Relaxed structures: In0.375Ga0.625As/Al0.0625Ga0.9375As on GaAs(001)

Each layer is strained to the substrate's lattice, and an alloy is one quasirandom cell.

A superlattice of the two layers (Al2As48Ga37In9), relaxed in r2SCAN:
96
Lattice="7.9917 0 0 0 7.9917 0 0 0 34.8789" pbc="T T T"
Ga 0 4.042 0.704
Ga 3.996 4.031 0.708
Ga 3.996 7.947 0.724
In 0 7.963 0.774
As 2 4.083 2.12
As 5.992 4.083 2.12
As 2.118 7.895 2.256
As 5.874 7.895 2.256
In 2.043 2.036 3.713
In 5.949 2.036 3.713
Ga 2.038 5.945 3.701
Ga 5.954 5.945 3.701
As 0 5.981 5.064
As 3.996 5.881 5.195
As 0 1.984 5.26
As 3.996 2.102 5.391
In 0 4.036 6.798
Ga 3.996 4.039 6.813
In 0 7.928 6.804
In 3.996 7.941 6.806
As 2.099 4.017 8.333
As 5.893 4.017 8.333
As 1.999 7.982 8.452
As 5.992 7.982 8.452
Ga 2.035 2.04 9.796
Ga 5.957 2.04 9.796
Ga 2.035 5.963 9.796
Ga 5.957 5.963 9.796
As 0 5.891 11.124
As 0 2.117 11.164
As 3.996 5.99 11.248
As 3.996 2.001 11.29
In 0 7.975 12.647
Ga 0 4.035 12.67
Ga 3.996 4.025 12.691
Ga 3.996 7.96 12.692
As 1.994 4.082 14.096
As 5.998 4.082 14.096
As 2.081 7.905 14.179
As 5.911 7.905 14.179
Ga 2.013 5.971 15.646
Ga 5.979 5.971 15.646
In 2.013 2.021 15.666
In 5.978 2.021 15.666
As 0 5.994 17.073
As 3.996 5.971 17.105
As 0 2 17.275
As 3.996 2.014 17.306
Ga 0 4.044 18.583
Ga 3.996 4.043 18.624
Al 0 7.948 18.576
Ga 3.996 7.943 18.59
As 1.989 4.025 20.016
As 6.003 4.025 20.016
As 1.993 7.959 20.001
As 5.999 7.959 20.001
Ga 1.997 1.994 21.394
Ga 5.995 1.994 21.394
Ga 1.996 5.996 21.451
Ga 5.995 5.996 21.451
As 0 1.995 22.818
As 3.996 1.997 22.815
As 0 5.995 22.857
As 3.996 5.993 22.853
Ga 0 0.007 24.249
Ga 3.996 0.007 24.249
Ga 0 3.987 24.249
Ga 3.996 3.987 24.247
As 1.996 0.003 25.66
As 5.996 0.003 25.66
As 1.999 3.991 25.662
As 5.993 3.991 25.662
Ga 1.996 1.996 27.074
Ga 5.996 1.996 27.074
Ga 1.995 5.994 27.073
Ga 5.996 5.994 27.073
As 0 1.994 28.491
As 3.996 1.988 28.478
As 0 5.996 28.499
As 3.996 6.002 28.486
Al 0 0.006 29.912
Ga 3.996 0.006 29.913
Ga 0 3.989 29.906
Ga 3.996 3.989 29.872
As 1.997 0.014 31.328
As 5.995 0.014 31.328
As 2.018 3.983 31.299
As 5.974 3.983 31.299
Ga 2.014 5.981 32.701
Ga 5.978 5.981 32.701
Ga 2.016 2.012 32.756
Ga 5.976 2.012 32.756
As 0 2.079 34.141
As 0 5.926 34.063
As 3.996 5.992 34.132
As 3.996 1.992 34.214
